Relaxed structures: Ta(110) on Sr-ended SrZrO3(010) (orthorhombic perovskite structure)

The metal film is strained to fit the substrate, and the learned potential PET-MAD placed it. DFT then relaxed the substrate's upper half and the film's two nearest planes, with the rest of the film rigid.

The substrate's slab alone (24 O, 8 Sr and 8 Zr atoms), relaxed in r2SCAN+rVV10:
40
Lattice="5.7761 5.8243 0 -5.7761 5.8243 0 0 0 27.0404" pbc="T T F"
O 1.296 4.221 5.501
O -4.184 7.133 5.5
O 1.592 7.133 5.5
O 1.295 10.045 5.501
Zr 2.826 2.943 5.811
Zr -5.714 5.855 5.811
Zr 0.062 5.855 5.811
Zr 2.826 8.767 5.811
O -1.344 1.547 6.087
O -1.545 4.459 6.086
O 4.231 4.459 6.086
O -1.344 7.371 6.087
O 2.453 2.802 7.75
Sr -0.039 3.093 7.75
O -5.341 5.714 7.75
O 0.435 5.714 7.75
Sr -2.849 6.005 7.75
Sr 2.927 6.005 7.75
O 2.453 8.626 7.75
Sr -0.039 8.917 7.75
O -1.167 1.727 9.578
O -1.716 4.639 9.578
O 4.06 4.639 9.578
O -1.167 7.551 9.578
Zr 0.02 5.793 9.86
Zr -2.905 8.706 9.86
Zr 2.871 8.706 9.86
Zr 0.02 11.617 9.86
O 1.153 4.065 10.102
O -4.036 6.976 10.101
O 1.74 6.976 10.101
O 1.153 9.889 10.102
Sr -0.121 2.667 11.698
Sr -2.765 5.579 11.698
Sr 3.012 5.579 11.698
Sr -0.121 8.491 11.698
O -2.522 3.07 11.855
O -0.36 5.982 11.855
O 5.417 5.982 11.855
O -2.522 8.894 11.854

The strained film alone (36 Ta atoms), relaxed in r2SCAN+rVV10:
36
Lattice="5.7761 5.8243 0 -5.7761 5.8243 0 0 0 27.0404" pbc="T T F"
Ta 0.257 0.994 14.097
Ta -1.668 2.935 14.097
Ta 1.541 3.583 14.097
Ta -3.593 4.877 14.097
Ta -0.384 5.524 14.097
Ta 2.824 6.171 14.097
Ta -2.31 7.465 14.097
Ta 0.899 8.113 14.097
Ta -1.026 10.054 14.097
Ta -0.066 3.256 16.388
Ta 3.143 3.903 16.388
Ta -1.991 5.197 16.388
Ta 1.217 5.845 16.388
Ta 4.426 6.492 16.388
Ta -3.917 7.139 16.388
Ta -0.708 7.786 16.388
Ta 2.501 8.433 16.388
Ta 0.576 10.375 16.388
Ta 0.253 0.987 18.729
Ta -1.672 2.928 18.729
Ta 1.537 3.576 18.729
Ta -3.598 4.87 18.729
Ta -0.389 5.517 18.729
Ta 2.82 6.164 18.729
Ta -2.314 7.458 18.729
Ta 0.895 8.106 18.729
Ta -1.03 10.047 18.729
Ta -0.068 3.252 21.059
Ta 3.141 3.899 21.059
Ta -1.993 5.193 21.059
Ta 1.216 5.841 21.059
Ta 4.425 6.488 21.059
Ta -3.919 7.135 21.059
Ta -0.71 7.782 21.059
Ta 2.499 8.429 21.059
Ta 0.574 10.371 21.059
